Relaxed structures: Sn3O4

In Sn3O4, one Sn atom in 12 (6-fold site) was replaced by Hf or Ir. All runs used one cell of 28 atoms, in which the atoms and the lattice relaxed.

Hf substituting for Sn (6-fold site) in Sn3O4 (P21/c), 1 in 12, relaxed in r2SCAN+rVV10:
28
Lattice="-0.4667 4.8575 5.7534 -0.4697 -4.8475 5.7448 8.1429 0.0026 -0.0023" pbc="T T T"
Hf 0 0 0
O 7.234 -0.96 1.593
Sn 5.345 -0.012 1.669
O 6.03 1.538 2.848
Sn -0.235 -2.424 2.872
O 1.648 -1.547 2.88
Sn -0.233 2.429 2.877
Sn 2.321 0.007 4.067
O 0.444 0.961 4.162
Sn 5.111 -2.402 4.544
O 6.999 -1.467 4.464
Sn 5.116 2.421 4.529
O 6.989 3.378 4.45
O 5.781 -3.96 5.725
Sn -0.468 0.005 5.749
O 5.793 0.881 5.735
O 1.414 -0.868 5.761
O 1.426 3.973 5.771
O 0.217 -3.366 7.046
Sn 2.091 -2.408 6.967
O 0.208 1.479 7.032
Sn 2.096 2.414 6.952
O 6.762 -0.948 7.334
Sn 4.886 0.006 7.429
O 1.176 -1.526 8.648
O 5.559 1.56 8.616
Sn 1.862 0.024 9.827
O -0.028 0.973 9.903

Hf substituting for Sn (6-fold site) in Sn3O4 (P21/c), 1 in 12, relaxed in rVV10:
28
Lattice="-0.4825 4.9712 5.869 -0.4896 -4.9651 5.8633 8.2982 0.006 -0.0151" pbc="T T T"
Hf 0 0 0
O 7.399 -0.975 1.61
Sn 5.469 -0.013 1.715
Sn -0.245 -2.483 2.932
O 6.127 1.614 2.882
Sn -0.241 2.486 2.934
O 1.696 -1.631 2.956
Sn 2.346 0.002 4.124
O 0.441 0.98 4.243
O 7.129 -1.495 4.541
O 7.133 3.463 4.537
Sn 5.226 2.485 4.634
Sn 5.212 -2.459 4.655
O 5.881 -4.089 5.818
O 5.881 0.872 5.831
O 1.445 -0.86 5.886
Sn -0.486 0.003 5.866
O 1.445 4.101 5.9
Sn 2.1 -2.473 7.083
Sn 2.114 2.471 7.062
O 0.193 -3.451 7.181
O 0.197 1.508 7.176
O 6.885 -0.968 7.474
Sn 4.98 0.011 7.593
O 1.199 -1.602 8.835
O 5.63 1.644 8.761
Sn 1.857 0.026 10.003
O -0.073 0.987 10.108

Ir substituting for Sn (6-fold site) in Sn3O4 (P21/c), 1 in 12, spin-polarized, relaxed in r2SCAN+rVV10:
28
Lattice="-0.4829 4.7903 5.6752 -0.4994 -4.8124 5.6927 8.1481 0.0138 -0.0353" pbc="T T T"
Ir 0 0 0
O 7.255 -0.909 1.516
Sn 5.363 -0.003 1.649
Sn -0.25 -2.406 2.846
O 6.016 1.587 2.816
Sn -0.241 2.395 2.838
O 1.648 -1.562 2.881
Sn 2.331 -0.002 4.047
O 0.442 0.939 4.115
O 6.959 -1.427 4.359
O 7.017 3.399 4.417
Sn 5.103 -2.412 4.49
Sn 5.104 2.477 4.496
O 5.786 -3.974 5.648
O 5.782 0.898 5.637
O 1.384 -0.906 5.696
Sn -0.491 -0.011 5.684
O 1.38 3.966 5.685
Sn 2.062 -2.486 6.837
Sn 2.063 2.404 6.843
O 0.149 -3.408 6.915
O 0.206 1.419 6.974
O 6.724 -0.948 7.218
Sn 4.835 -0.007 7.286
O 1.15 -1.596 8.517
O 5.518 1.554 8.451
Sn 1.803 -0.005 9.684
O -0.089 0.9 9.816

Ir substituting for Sn (6-fold site) in Sn3O4 (P21/c), 1 in 12, spin-polarized, relaxed in rVV10:
28
Lattice="-0.4994 4.9059 5.789 -0.5238 -4.9314 5.8086 8.3204 0.0206 -0.0504" pbc="T T T"
Ir 0 0 0
O 7.424 -0.916 1.538
Sn 5.496 0.003 1.699
O 6.125 1.676 2.848
Sn -0.262 -2.466 2.904
Sn -0.25 2.453 2.895
O 1.692 -1.644 2.955
Sn 2.356 -0.006 4.105
O 0.435 0.958 4.196
O 7.104 -1.456 4.433
O 7.173 3.489 4.508
Sn 5.219 -2.47 4.595
Sn 5.222 2.548 4.601
O 5.891 -4.106 5.738
O 5.882 0.891 5.724
O 1.415 -0.896 5.823
Sn -0.512 -0.013 5.799
O 1.406 4.101 5.81
Sn 2.076 -2.553 6.947
O 0.124 -3.494 7.039
Sn 2.078 2.465 6.952
O 0.193 1.451 7.114
O 6.862 -0.963 7.351
Sn 4.941 0.001 7.442
O 5.605 1.639 8.592
O 1.172 -1.681 8.699
Sn 1.801 -0.008 9.848
O -0.126 0.911 10.01
